Relaxed structures: P21/m PbTi3O7(001) on R-3c Al6Ge5(11-20)

3 cells of PbTi3O7(001) on 1 of Al6Ge5(11-20), with [1-10] along [1-10-1]; the film is strained by +1.8% and +0.1% in the plane and −0.8% along its normal. The learned potential PET-MAD placed the film on the substrate, for up to three pairs of terminations. DFT then relaxed up to 6 Å on each side of the interface, with the rest of the substrate held and the rest of the film rigid, and the same atoms of each slab alone.

The interface (48 Al, 40 Ge, 84 O, 12 Pb and 36 Ti atoms), relaxed in r2SCAN+rVV10:
220
Lattice="7.6489 0 0 -1.7556 10.025 0 0 0 56" pbc="T T F"
Ge 3.507 6.195 6.666
Al 5.982 6.365 6.735
Al 2.864 8.685 6.746
Ge 5.341 8.855 6.684
Al 3.373 0.942 6.76
Al -0.418 4.093 6.781
Ge 1.471 2.509 6.982
Al 0.965 0.317 8.197
Al 2 4.702 8.187
Ge 0.09 6.367 8.625
Ge 1.108 8.665 8.624
Ge 4.68 1.462 8.835
Ge 5.925 3.559 8.85
Al 4.378 5.507 9.082
Al 4.475 9.548 9.102
Al 2.904 1.735 10.559
Al 0.06 3.284 10.568
Ge 4.42 7.52 10.583
Ge 0.587 0.721 10.715
Ge 2.373 4.296 10.705
Al -0.961 6.26 10.955
Al 2.149 8.774 10.956
Al 2.833 6.305 12.146
Al 6.007 8.732 12.146
Ge 4.457 0.752 12.442
Ge 6.139 4.26 12.442
Al 6.797 1.727 12.641
Al 3.799 3.286 12.641
Ge 0.596 7.519 12.725
Al 0.374 5.299 13.945
Al 0.817 9.738 13.945
Ge 0.844 1.436 14.44
Ge 2.102 3.576 14.44
Ge 3.791 6.449 14.44
Ge 5.049 8.589 14.44
Al 5.076 0.286 14.934
Al 5.519 4.726 14.934
Ge 5.298 2.506 16.154
Al 2.094 6.739 16.239
Al -0.903 8.298 16.239
Ge -0.246 5.765 16.438
Ge 1.437 9.273 16.438
Al -0.114 1.293 16.733
Al 3.06 3.72 16.733
Al 3.711 1.293 17.857
Al 6.885 3.72 17.857
Ge 3.579 5.765 18.152
Ge 5.261 9.273 18.152
Ge 1.473 2.506 18.436
Al 5.919 6.739 18.351
Al 2.921 8.298 18.351
Al 1.252 0.286 19.656
Al 1.695 4.726 19.656
Ge 4.669 1.436 20.15
Ge 5.927 3.576 20.15
Ge -0.033 6.449 20.15
Ge 1.225 8.589 20.15
Al 4.199 5.299 20.645
Al 4.642 9.738 20.645
Al 2.972 1.727 21.949
Al -0.025 3.286 21.949
Ge 4.42 7.519 21.865
Ge 0.632 0.752 22.148
Ge 2.315 4.26 22.148
Al -0.992 6.305 22.444
Al 2.183 8.732 22.444
Al 2.83 6.31 23.612
Al 5.989 8.734 23.584
Ge 4.449 0.754 23.828
Ge 6.154 4.275 23.777
Al 6.776 1.748 24.098
Al 3.817 3.267 24.061
Ge 0.581 7.508 24.124
Al 0.476 5.208 25.261
Al 0.773 9.774 25.275
Ge 4.945 8.546 25.84
Ge 0.737 1.45 26.004
Ge 3.703 6.432 25.979
Ge 2.254 3.516 26.066
Al 5.513 4.8 26.194
Al 5.032 0.273 26.343
Ge 5.516 2.559 27.208
Al -1.076 9.241 27.515
Ge -0.219 5.437 27.693
Ge 1.428 9.185 27.664
Al 2.007 6.719 27.814
Al 0.345 2.869 28.217
Al 3.399 3.22 28.53
O 1.9 2.355 29.064
O -1.447 8.563 29.15
O 3.928 4.841 29.157
Ti 5.851 4.179 29.555
O 1.908 6.521 29.657
Ti 3.903 0.509 29.802
Ti 0.056 7.436 29.761
O 4.398 2.48 29.991
O -0.333 2.964 30
O 3.772 9.796 29.976
O -0.956 5.835 30.247
O 1.032 9.069 30.343
Ti 3.181 5.65 30.721
Ti 5.162 8.933 30.757
Ti 1.149 2.268 30.911
O 4.333 7.183 31.134
O 0.394 0.499 31.202
O 2.297 3.905 31.217
O 2.895 1.235 31.539
O 4.94 4.56 31.555
O -0.768 7.91 31.636
Ti 4.127 2.822 31.996
Ti 6.108 6.084 32.089
Ti 0.425 9.464 32.136
O 5.532 1.931 32.635
O 2.53 6.026 32.575
O 4.544 9.286 32.64
O 0.574 2.654 32.679
O -0.137 5.305 32.811
O 1.841 8.698 32.863
Ti 7.153 0.975 33.05
Ti 1.543 4.379 33.045
Ti 3.494 7.689 33.055
O 3.221 3.338 33.624
O 1.224 0.003 33.683
O 5.14 6.657 33.656
O 6.966 1.145 34.84
O 1.282 4.486 34.84
O 3.246 7.828 34.84
Pb 4.493 0.327 35.084
Pb 6.458 3.669 35.084
Pb 0.773 7.011 35.084
Ti 0.908 0.159 35.617
Ti 2.872 3.501 35.617
Ti 4.836 6.842 35.617
O 1.73 1.973 35.89
O 3.694 5.314 35.89
O 5.659 8.656 35.89
O 4.44 2.651 36.086
O 6.405 5.993 36.086
O 0.72 9.334 36.086
O -0.494 3.232 37.264
O 1.47 6.574 37.264
O 3.435 9.915 37.264
O 0.25 0.576 37.459
O 2.215 3.917 37.459
O 4.179 7.259 37.459
Ti 1.084 2.397 37.727
Ti 3.049 5.739 37.727
Ti 5.013 9.081 37.727
Pb 5.147 2.227 38.269
Pb -0.538 5.569 38.269
Pb 1.427 8.911 38.269
O 2.664 1.398 38.511
O 4.628 4.74 38.511
O -1.056 8.081 38.511
O 0.747 2.547 39.698
O 2.711 5.889 39.698
O 4.676 9.231 39.698
Ti 2.412 1.518 40.309
Ti 4.376 4.86 40.309
Ti -1.308 8.202 40.309
O 4.085 0.546 40.566
O 6.049 3.887 40.566
O 0.365 7.229 40.566
O 3.347 3.25 40.692
O 5.312 6.591 40.692
O -0.373 9.933 40.692
Ti -0.181 3.124 41.275
Ti 1.783 6.466 41.275
Ti 3.748 9.807 41.275
O 6.687 1.309 41.712
O 1.003 4.65 41.712
O 2.967 7.992 41.712
O 1.629 2.013 42.175
O 3.593 5.354 42.175
O 5.557 8.696 42.175
Ti 0.847 0.198 42.607
Ti 2.812 3.539 42.607
Ti 4.776 6.881 42.607
O 4.967 0.071 43.192
O 6.931 3.413 43.192
O 1.247 6.754 43.192
O 4.228 2.767 43.314
O 6.192 6.109 43.314
O 0.508 9.45 43.314
Ti 5.905 1.813 43.574
Ti 0.22 5.155 43.574
Ti 2.185 8.496 43.574
O -0.06 0.77 44.18
O 1.905 4.112 44.18
O 3.869 7.453 44.18
O 5.681 1.915 45.37
O -0.003 5.257 45.37
O 1.961 8.598 45.37
Pb 3.278 1.068 45.943
Pb 5.242 4.409 45.943
Pb -0.442 7.751 45.943
Ti 7.308 0.942 46.08
Ti 1.624 4.284 46.08
Ti 3.588 7.626 46.08
O 0.468 2.722 46.332
O 2.432 6.064 46.332
O 4.397 9.405 46.332
O 1.169 0.064 46.767
O 3.133 3.406 46.767
O 5.098 6.748 46.767
O 6.654 1.332 47.873
O 0.97 4.673 47.873
O 2.934 8.015 47.873
Ti -0.175 3.099 48.128
Ti 1.789 6.44 48.128
Ti 3.754 9.782 48.128
O 3.935 0.681 48.164
O 5.9 4.022 48.164
O 0.215 7.364 48.164
Pb 1.256 0.009 49.081
Pb 3.22 3.35 49.081
Pb 5.184 6.692 49.081
O 0.995 2.41 49.345
O 2.96 5.752 49.345
O 4.924 9.093 49.345

The strained slab of P21/m PbTi3O7(001) alone (84 O, 12 Pb and 36 Ti atoms), relaxed in r2SCAN+rVV10:
132
Lattice="7.6489 0 0 -1.7556 10.025 0 0 0 33.6" pbc="T T F"
O 2.197 1.699 6.78
O 4.161 5.041 6.781
O 6.125 8.383 6.781
O -0.359 3.201 7.277
O 1.605 6.543 7.277
O 3.569 9.884 7.277
Ti 3.624 0.859 7.481
Ti 5.589 4.201 7.481
Ti -0.095 7.543 7.481
O 4.654 2.502 7.748
O 6.619 5.843 7.748
O 0.934 9.185 7.748
Ti 0.991 2.408 8.063
Ti 2.956 5.75 8.063
Ti 4.92 9.092 8.063
O 0.298 0.568 8.619
O 2.263 3.909 8.619
O 4.227 7.251 8.618
O 3.053 1.195 9.244
O 5.018 4.536 9.245
O -0.666 7.878 9.245
Ti 4.151 2.798 9.628
Ti 6.115 6.14 9.628
Ti 0.431 9.481 9.628
O 0.547 2.669 10.038
O 2.511 6.011 10.038
O 4.476 9.352 10.038
O 5.529 1.99 10.337
O -0.155 5.332 10.337
O 1.81 8.674 10.337
Ti 7.199 1.015 10.48
Ti 1.515 4.356 10.48
Ti 3.479 7.698 10.48
O 1.213 0.021 11.128
O 3.178 3.363 11.128
O 5.142 6.704 11.128
O 6.971 1.149 12.307
O 1.286 4.49 12.307
O 3.251 7.832 12.307
Pb 4.498 0.331 12.551
Pb 6.462 3.673 12.551
Pb 0.778 7.015 12.551
Ti 0.912 0.163 13.085
Ti 2.876 3.505 13.085
Ti 4.841 6.846 13.085
O 1.734 1.977 13.357
O 3.699 5.319 13.357
O 5.663 8.66 13.357
O 4.445 2.655 13.554
O 6.409 5.997 13.554
O 0.725 9.338 13.554
O -0.49 3.236 14.732
O 1.475 6.578 14.732
O 3.439 9.92 14.732
O 0.255 0.58 14.927
O 2.219 3.921 14.927
O 4.184 7.263 14.927
Ti 1.089 2.402 15.195
Ti 3.053 5.743 15.195
Ti 5.018 9.085 15.195
Pb 5.151 2.231 15.736
Pb -0.533 5.573 15.736
Pb 1.431 8.915 15.736
O 2.668 1.402 15.979
O 4.633 4.744 15.979
O -1.052 8.085 15.979
O 0.752 2.552 17.165
O 2.716 5.893 17.165
O 4.68 9.235 17.165
Ti 2.416 1.523 17.776
Ti 4.381 4.864 17.776
Ti -1.304 8.206 17.776
O 4.089 0.55 18.034
O 6.053 3.892 18.034
O 0.369 7.233 18.034
O 3.352 3.254 18.16
O 5.316 6.595 18.16
O -0.368 9.937 18.16
Ti -0.177 3.128 18.742
Ti 1.788 6.47 18.742
Ti 3.752 9.811 18.742
O 6.691 1.313 19.18
O 1.007 4.654 19.18
O 2.971 7.996 19.18
O 1.633 2.017 19.643
O 3.598 5.358 19.643
O 5.562 8.7 19.643
Ti 0.852 0.202 20.074
Ti 2.816 3.543 20.074
Ti 4.781 6.885 20.074
O 4.972 0.075 20.659
O 6.936 3.417 20.659
O 1.252 6.758 20.659
O 4.232 2.771 20.782
O 6.197 6.113 20.782
O 0.512 9.454 20.782
Ti 5.909 1.817 21.041
Ti 0.225 5.159 21.041
Ti 2.189 8.5 21.041
O -0.055 0.774 21.648
O 1.909 4.116 21.648
O 3.874 7.457 21.648
O 5.686 1.919 22.838
O 0.001 5.261 22.838
O 1.966 8.602 22.838
Pb 3.282 1.072 23.411
Pb 5.247 4.413 23.411
Pb -0.438 7.755 23.411
Ti 7.313 0.947 23.547
Ti 1.628 4.288 23.547
Ti 3.593 7.63 23.547
O 0.472 2.726 23.8
O 2.437 6.068 23.8
O 4.401 9.409 23.8
O 1.173 0.068 24.234
O 3.138 3.41 24.234
O 5.102 6.752 24.234
O 6.659 1.336 25.341
O 0.974 4.678 25.341
O 2.939 8.019 25.341
O 3.94 0.685 25.631
Ti -0.17 3.103 25.596
O 5.904 4.027 25.631
Ti 1.794 6.444 25.596
O 0.22 7.368 25.631
Ti 3.758 9.786 25.596
Pb 1.26 0.013 26.548
Pb 3.225 3.354 26.548
Pb 5.189 6.696 26.548
O 1 2.414 26.813
O 2.964 5.756 26.813
O 4.929 9.098 26.813

The interface (48 Al, 40 Ge, 84 O, 12 Pb and 36 Ti atoms), relaxed in r2SCAN+rVV10:
220
Lattice="7.6489 0 0 -1.7556 10.025 0 0 0 57.6" pbc="T T F"
Ge 3.507 6.195 7.193
Ge 5.341 8.855 7.211
Al 3.373 0.942 7.287
Al -0.418 4.093 7.308
Al 5.982 6.365 7.262
Al 2.864 8.685 7.273
Ge 1.471 2.509 7.509
Al 0.965 0.317 8.723
Al 2 4.702 8.714
Ge 0.09 6.367 9.152
Ge 1.108 8.665 9.151
Ge 4.68 1.462 9.362
Ge 5.925 3.559 9.377
Al 4.378 5.507 9.609
Al 4.475 9.548 9.629
Al 2.904 1.735 11.086
Al 0.06 3.284 11.095
Ge 4.42 7.52 11.11
Ge 0.587 0.721 11.242
Ge 2.373 4.296 11.232
Al -0.961 6.26 11.482
Al 2.149 8.774 11.483
Al 2.833 6.305 12.673
Al 6.007 8.732 12.673
Ge 4.457 0.752 12.969
Ge 6.139 4.26 12.969
Al 6.797 1.727 13.168
Al 3.799 3.286 13.168
Ge 0.596 7.519 13.252
Al 0.374 5.299 14.472
Al 0.817 9.738 14.472
Ge 0.844 1.436 14.967
Ge 2.102 3.576 14.967
Ge 3.791 6.449 14.967
Ge 5.049 8.589 14.967
Al 5.076 0.286 15.461
Al 5.519 4.726 15.461
Ge 5.298 2.506 16.681
Al 2.094 6.739 16.766
Al -0.903 8.298 16.766
Ge -0.246 5.765 16.965
Ge 1.437 9.273 16.965
Al -0.114 1.293 17.261
Al 3.06 3.72 17.261
Al 3.711 1.293 18.384
Al 6.885 3.72 18.384
Ge 3.579 5.765 18.679
Ge 5.261 9.273 18.679
Al 5.919 6.739 18.878
Al 2.921 8.298 18.878
Ge 1.473 2.506 18.963
Al 1.252 0.286 20.183
Al 1.695 4.726 20.183
Ge 4.669 1.436 20.677
Ge 5.927 3.576 20.677
Ge -0.033 6.449 20.677
Ge 1.225 8.589 20.677
Al 4.199 5.299 21.172
Al 4.642 9.738 21.172
Ge 4.42 7.519 22.392
Al 2.972 1.727 22.476
Al -0.025 3.286 22.476
Ge 0.632 0.752 22.675
Ge 2.315 4.26 22.675
Al -0.992 6.305 22.971
Al 2.183 8.732 22.971
Al 2.928 6.286 24.109
Al 6.052 8.786 24.246
Ge 6.054 4.259 24.33
Ge 4.393 0.72 24.4
Al 6.68 1.718 24.487
Al 3.77 3.23 24.547
Ge 0.636 7.46 24.662
Al 0.279 5.175 25.837
Al 0.739 9.75 25.91
Ge 0.692 1.442 26.276
Ge 2.023 3.505 26.252
Ge 3.692 6.408 26.524
Ge 4.888 8.777 26.529
Al 5.495 4.601 26.903
Al 4.889 0.485 26.986
Al 1.471 7.227 27.329
Al 0.683 0.053 28.302
Ge 5.402 2.53 28.28
Ge -0.262 5.675 28.29
Al 3.123 3.407 28.399
Al 5.429 7.164 28.361
Ge 1.348 9.409 28.413
O 0.197 0.476 29.936
O 2.365 3.766 29.909
O 4.542 7.181 29.85
Pb -0.32 3.541 30.221
Pb 5.127 0.418 30.582
Pb 1.129 6.968 30.852
Ti 5.06 6.783 31.547
Ti 1.047 0.128 31.567
Ti 3.085 3.434 31.589
O -0.982 6.003 31.692
O 0.789 9.159 31.744
O 1.788 1.919 31.78
O 4.567 2.464 31.752
O 3.81 5.262 31.781
O 5.7 8.628 31.809
O 1.596 6.542 33.117
O 3.532 9.898 33.112
O -0.368 3.236 33.193
O 0.293 0.568 33.29
O 2.321 3.881 33.302
O 4.257 7.226 33.302
Ti 1.125 2.335 33.605
Ti 3.136 5.668 33.608
Ti 5.047 9 33.606
Pb 5.278 2.168 34.016
Pb -0.44 5.486 34.024
Pb 1.529 8.904 34.055
O 2.767 1.316 34.356
O 4.761 4.696 34.35
O -0.941 8.057 34.359
O 2.849 5.829 35.542
O 0.894 2.496 35.56
O 4.799 9.174 35.553
Ti 2.559 1.466 36.151
Ti 4.524 4.808 36.151
Ti -1.161 8.149 36.151
O 4.232 0.493 36.409
O 6.197 3.835 36.409
O 0.512 7.177 36.409
O 3.495 3.197 36.535
O 5.459 6.539 36.535
O -0.225 9.88 36.535
Ti -0.034 3.071 37.117
Ti 1.931 6.413 37.117
Ti 3.895 9.755 37.117
O 6.834 1.256 37.554
O 1.15 4.598 37.554
O 3.114 7.939 37.554
O 1.776 1.96 38.018
O 3.74 5.302 38.018
O 5.705 8.643 38.018
Ti 0.995 0.145 38.449
Ti 2.959 3.487 38.449
Ti 4.924 6.828 38.449
O 5.114 0.018 39.034
O -0.57 3.36 39.034
O 1.395 6.702 39.034
O 4.375 2.714 39.157
O 6.34 6.056 39.157
O 0.655 9.398 39.157
Ti 6.052 1.76 39.416
Ti 0.368 5.102 39.416
Ti 2.332 8.444 39.416
O 0.072 0.722 40.03
O 2.037 4.064 40.03
O 4.001 7.405 40.03
O 5.797 1.866 41.215
O 0.113 5.208 41.215
O 2.077 8.549 41.215
Pb 3.324 1.049 41.46
Pb 5.289 4.39 41.46
Pb -0.396 7.732 41.46
Ti 7.388 0.88 41.993
Ti 1.703 4.222 41.993
Ti 3.667 7.564 41.993
O 0.561 2.694 42.265
O 2.525 6.036 42.265
O 4.49 9.377 42.265
O 1.307 0.031 42.462
O 3.272 3.372 42.462
O 5.236 6.714 42.462
O 4.021 0.612 43.64
O 5.986 3.954 43.64
O 0.301 7.295 43.64
O 6.73 1.297 43.835
O 1.046 4.639 43.835
O 3.01 7.98 43.835
Ti -0.085 3.119 44.103
Ti 1.88 6.461 44.103
Ti 3.844 9.802 44.103
Pb 3.978 2.949 44.644
Pb 5.942 6.29 44.644
Pb 0.258 9.632 44.644
O 1.495 2.119 44.887
O 3.459 5.461 44.887
O 5.424 8.803 44.887
O -0.381 3.256 46.058
O 1.583 6.598 46.058
O 3.548 9.939 46.058
Ti 1.277 2.244 46.712
Ti 3.242 5.585 46.712
Ti 5.206 8.927 46.712
O 2.954 1.288 46.837
O 4.919 4.63 46.837
O -0.766 7.971 46.837
O 0.291 0.606 47.15
O 2.255 3.948 47.15
O 4.22 7.289 47.15
Ti 4.332 0.483 47.551
Ti 6.297 3.824 47.551
Ti 0.612 7.166 47.551
O 5.428 2.086 47.925
O -0.256 5.427 47.925
O 1.708 8.769 47.925
O 0.542 2.704 48.579
O 2.507 6.046 48.579
O 4.471 9.387 48.579
Ti 7.483 0.872 49.129
Ti 1.799 4.214 49.129
Ti 3.763 7.555 49.129
O 3.818 0.781 49.424
O 5.782 4.123 49.424
O 0.098 7.465 49.424
Ti 4.846 2.437 49.686
Ti -0.838 5.779 49.686
Ti 1.126 9.12 49.686
O 1.188 0.072 49.922
O 3.153 3.413 49.922
O 5.117 6.755 49.922
O 6.264 1.587 50.402
O 0.58 4.929 50.402
O 2.544 8.271 50.402

The strained slab of P21/m PbTi3O7(001) alone (84 O, 12 Pb and 36 Ti atoms), relaxed in r2SCAN+rVV10:
132
Lattice="7.6489 0 0 -1.7556 10.025 0 0 0 33.6" pbc="T T F"
O 7.443 0.889 6.807
O 1.761 4.229 6.804
O 3.724 7.575 6.806
Pb -0.461 3.282 7.055
Pb 1.509 6.622 7.054
Pb 3.464 9.967 7.054
Ti 0.992 0.187 8.001
O 4.535 2.601 7.965
Ti 2.956 3.528 8.001
O 6.497 5.941 7.964
Ti 4.921 6.871 8.001
O 0.816 9.287 7.963
O 1.81 1.955 8.246
O 3.772 5.298 8.244
O 5.741 8.636 8.246
O -0.347 3.213 9.365
O 1.618 6.556 9.365
O 3.583 9.896 9.364
O 0.363 0.555 9.794
O 2.326 3.897 9.793
O 4.292 7.238 9.794
Ti 1.167 2.338 10.047
Ti 3.131 5.68 10.047
Ti 5.097 9.021 10.047
Pb 5.183 2.219 10.192
Pb -0.503 5.56 10.191
Pb 1.462 8.902 10.19
O 2.791 1.367 10.754
O 4.754 4.707 10.753
O -0.93 8.05 10.754
O 0.881 2.509 11.946
O 2.846 5.851 11.946
O 4.81 9.192 11.946
Ti 2.565 1.476 12.558
Ti 4.53 4.818 12.558
Ti -1.155 8.16 12.558
O 4.238 0.504 12.815
O 6.203 3.845 12.815
O 0.518 7.187 12.815
O 3.501 3.208 12.941
O 5.465 6.549 12.941
O -0.219 9.891 12.941
Ti -0.028 3.082 13.523
Ti 1.937 6.424 13.523
Ti 3.901 9.765 13.523
O 6.841 1.267 13.961
O 1.156 4.608 13.961
O 3.121 7.95 13.961
O 1.782 1.97 14.424
O 3.747 5.312 14.424
O 5.711 8.654 14.424
Ti 1.001 0.156 14.856
Ti 2.965 3.497 14.856
Ti 4.93 6.839 14.856
O 5.121 0.029 15.44
O -0.564 3.37 15.44
O 1.401 6.712 15.44
O 4.382 2.725 15.563
O 6.346 6.067 15.563
O 0.662 9.408 15.563
Ti 6.058 1.771 15.822
Ti 0.374 5.113 15.822
Ti 2.338 8.454 15.822
O 0.078 0.733 16.437
O 2.043 4.074 16.437
O 4.007 7.416 16.437
O 5.803 1.877 17.621
O 0.119 5.218 17.621
O 2.083 8.56 17.621
Pb 3.33 1.059 17.866
Pb 5.295 4.401 17.866
Pb -0.39 7.742 17.866
Ti 7.394 0.891 18.399
Ti 1.709 4.233 18.399
Ti 3.674 7.574 18.399
O 0.567 2.705 18.672
O 2.532 6.046 18.672
O 4.496 9.388 18.672
O 1.313 0.041 18.868
O 3.278 3.383 18.868
O 5.242 6.724 18.868
O 4.027 0.622 20.046
O 5.992 3.964 20.046
O 0.308 7.306 20.046
O 6.736 1.308 20.241
O 1.052 4.649 20.241
O 3.016 7.991 20.241
Ti -0.078 3.129 20.509
Ti 1.886 6.471 20.509
Ti 3.85 9.813 20.509
Pb 3.984 2.959 21.051
Pb 5.948 6.301 21.051
Pb 0.264 9.642 21.051
O 1.501 2.13 21.293
O 3.465 5.472 21.293
O 5.43 8.813 21.293
O -0.375 3.266 22.464
O 1.59 6.608 22.464
O 3.554 9.95 22.464
Ti 1.283 2.254 23.118
Ti 3.248 5.596 23.118
Ti 5.212 8.937 23.118
O 2.961 1.298 23.243
O 4.925 4.64 23.243
O -0.759 7.982 23.243
O 0.297 0.616 23.556
O 2.262 3.958 23.556
O 4.226 7.3 23.556
Ti 4.338 0.493 23.957
Ti 6.303 3.835 23.957
Ti 0.618 7.176 23.957
O 5.434 2.096 24.331
O -0.25 5.438 24.331
O 1.714 8.779 24.331
O 0.549 2.715 24.986
O 2.513 6.056 24.986
O 4.477 9.398 24.986
Ti 7.49 0.883 25.536
Ti 1.805 4.224 25.536
Ti 3.77 7.566 25.536
O 3.824 0.792 25.831
O 5.788 4.134 25.831
O 0.104 7.475 25.831
Ti 4.852 2.448 26.092
Ti -0.832 5.789 26.092
Ti 1.132 9.131 26.092
O 1.195 0.082 26.328
O 3.159 3.424 26.328
O 5.124 6.766 26.328
O 6.27 1.598 26.808
O 0.586 4.94 26.808
O 2.55 8.281 26.808

The interface (48 Al, 40 Ge, 84 O, 12 Pb and 36 Ti atoms), relaxed in r2SCAN+rVV10:
220
Lattice="7.6489 0 0 -1.7556 10.025 0 0 0 60.48" pbc="T T F"
Ge 5.24 8.697 7.696
Ge 4.097 6.695 8.472
Al 5.539 4.713 8.905
Al 3.693 9.857 9.304
Al -0.991 8.163 9.707
Ge 5.39 2.382 9.782
Al 2.056 6.769 9.867
Ge 1.326 9.298 9.94
Ge -0.14 5.656 10.037
Al 0.09 1.116 10.363
Al 3.354 3.733 10.691
Al 3.72 1.159 11.518
Al 6.856 3.667 11.497
Ge 5.247 9.157 11.815
Ge 3.6 5.905 11.854
Al 6.025 6.65 11.929
Al 2.797 8.413 11.929
Ge 1.504 2.514 12.029
Al 1.244 0.283 13.298
Al 1.704 4.745 13.32
Ge 4.669 1.436 13.815
Ge 5.927 3.576 13.815
Ge -0.033 6.449 13.815
Ge 1.225 8.589 13.815
Al 4.199 5.299 14.31
Al 4.642 9.738 14.31
Ge 4.42 7.519 15.53
Al 2.972 1.727 15.614
Al -0.025 3.286 15.614
Ge 0.632 0.752 15.813
Ge 2.315 4.26 15.813
Al -0.992 6.305 16.109
Al 2.183 8.732 16.109
Al 2.833 6.305 17.232
Al 6.007 8.732 17.232
Ge 4.457 0.752 17.528
Ge 6.139 4.26 17.528
Al 6.797 1.727 17.727
Al 3.799 3.286 17.727
Ge 0.596 7.519 17.811
Al 0.374 5.299 19.031
Al 0.817 9.738 19.031
Ge 0.844 1.436 19.526
Ge 2.102 3.576 19.526
Ge 3.791 6.449 19.526
Ge 5.049 8.589 19.526
Al 5.076 0.286 20.02
Al 5.519 4.726 20.02
Ge 5.298 2.506 21.24
Al 2.094 6.739 21.325
Al -0.903 8.298 21.325
Ge -0.246 5.765 21.524
Ge 1.437 9.273 21.524
Al -0.114 1.293 21.82
Al 3.06 3.72 21.82
Al 3.711 1.293 22.943
Al 6.885 3.72 22.943
Ge 3.579 5.765 23.238
Ge 5.261 9.273 23.238
Al 5.919 6.739 23.437
Al 2.921 8.298 23.437
Ge 1.473 2.506 23.522
Al 1.252 0.286 24.742
Al 1.695 4.726 24.742
Ge 4.669 1.436 25.236
Ge 5.927 3.576 25.236
Ge -0.033 6.449 25.236
Ge 1.225 8.589 25.236
Al 4.208 5.335 25.755
Al 4.596 9.66 25.792
Al -0.059 3.339 27.048
Ge 0.638 0.833 27.101
Al 3.05 1.594 27.143
Ge 2.349 4.156 27.111
Ge 4.28 7.442 27.28
Al -0.992 6.298 27.582
Al 2.029 8.781 27.624
Al 5.898 8.947 28.594
Al 2.387 6.051 28.712
Al 3.971 3.376 29.026
Ge 4.705 0.751 29.066
Ge 6.305 4.251 29.099
Al 7.052 1.703 29.189
Ge 0.408 7.717 29.362
Ge 1.79 1.868 30.046
Al 1.332 9.739 30.63
Al 0.155 5.505 30.652
Ge 2.41 4.339 30.786
O -0.237 5.836 32.323
O 1.628 9.328 32.293
O 4.705 3.011 32.867
Pb 4.265 5.245 32.882
Pb 2.474 2.249 33.049
Pb 5.931 9.037 33.245
Ti 2.294 8.905 33.92
O 7.426 1.149 33.999
Ti 5.924 2.273 34.025
Ti 0.46 5.499 33.953
O 2.039 4.627 34.118
O 3.932 8.15 34.052
O 4.697 0.72 34.194
O 6.883 3.954 34.233
O 1.156 7.337 34.202
O -1.099 8.622 35.402
O 4.63 5.246 35.468
O 2.627 1.983 35.639
O -0.347 5.972 35.695
O 1.529 9.331 35.693
O 5.353 2.6 35.781
Ti 4.126 1.032 36.04
Ti 6.159 4.435 36.014
Ti 0.446 7.743 35.995
Pb 0.551 0.976 36.354
Pb 2.618 4.248 36.425
Pb 4.511 7.573 36.382
O 5.762 0.027 36.747
O 2.1 6.82 36.743
O 0.139 3.421 36.758
O 5.874 4.583 37.941
O 0.157 7.901 37.921
O 3.912 1.219 37.974
Ti 5.576 0.198 38.55
Ti -0.108 3.54 38.55
Ti 1.856 6.881 38.55
O 1.565 2.567 38.808
O 3.529 5.909 38.808
O 5.494 9.25 38.808
O 6.512 1.929 38.934
O 0.827 5.271 38.934
O 2.792 8.613 38.934
Ti 2.983 1.804 39.516
Ti 4.948 5.145 39.516
Ti -0.737 8.487 39.516
O 4.167 3.33 39.953
O 6.131 6.672 39.953
O 0.447 10.013 39.953
O 4.793 0.692 40.416
O 6.757 4.034 40.416
O 1.073 7.375 40.416
Ti 5.976 2.219 40.848
Ti 0.292 5.561 40.848
Ti 2.256 8.902 40.848
O 2.447 2.092 41.433
O 4.411 5.434 41.433
O -1.273 8.775 41.433
O 7.392 1.446 41.556
O 1.708 4.788 41.556
O 3.672 8.13 41.556
Ti 1.42 0.493 41.815
Ti 3.385 3.834 41.815
Ti 5.349 7.176 41.815
O 5.054 2.796 42.429
O -0.631 6.137 42.429
O 1.334 9.479 42.429
O 1.165 0.598 43.614
O 3.13 3.94 43.614
O 5.094 7.281 43.614
Pb 0.657 3.122 43.859
Pb 2.621 6.464 43.859
Pb 4.586 9.806 43.859
Ti 4.72 2.954 44.392
Ti -0.964 6.296 44.392
Ti 1 9.637 44.392
O 3.578 1.426 44.664
O 5.542 4.768 44.664
O -0.142 8.11 44.664
O 6.288 2.104 44.861
O 0.604 5.446 44.861
O 2.568 8.788 44.861
O 1.354 2.686 46.039
O 3.318 6.027 46.039
O 5.283 9.369 46.039
O 2.098 0.029 46.234
O 4.063 3.371 46.234
O 6.027 6.713 46.234
Ti 2.932 1.851 46.502
Ti 4.897 5.193 46.502
Ti -0.788 8.534 46.502
Pb 6.995 1.681 47.043
Pb 1.31 5.022 47.043
Pb 3.275 8.364 47.043
O 4.512 0.852 47.286
O 6.476 4.193 47.286
O 0.792 7.535 47.286
O 2.636 1.988 48.457
O 4.6 5.33 48.457
O -1.084 8.671 48.457
Ti 4.294 0.976 49.111
Ti 6.259 4.317 49.111
Ti 0.574 7.659 49.111
O 5.971 0.02 49.236
O 0.287 3.362 49.236
O 2.251 6.703 49.236
O 5.272 2.68 49.549
O -0.412 6.021 49.549
O 1.552 9.363 49.549
Ti 1.665 2.556 49.95
Ti 3.629 5.898 49.95
Ti 5.594 9.24 49.95
O 0.796 0.818 50.324
O 2.761 4.159 50.324
O 4.725 7.501 50.324
O 3.559 1.436 50.978
O 5.524 4.778 50.978
O -0.161 8.12 50.978
Ti 4.816 2.946 51.528
Ti -0.868 6.287 51.528
Ti 1.096 9.629 51.528
O 1.15 2.855 51.823
O 3.115 6.197 51.823
O 5.079 9.539 51.823
Ti 0.214 1.169 52.085
Ti 2.179 4.511 52.085
Ti 4.143 7.853 52.085
O 6.17 2.146 52.321
O 0.486 5.487 52.321
O 2.45 8.829 52.321
O 1.632 0.32 52.801
O 3.596 3.661 52.801
O 5.561 7.003 52.801
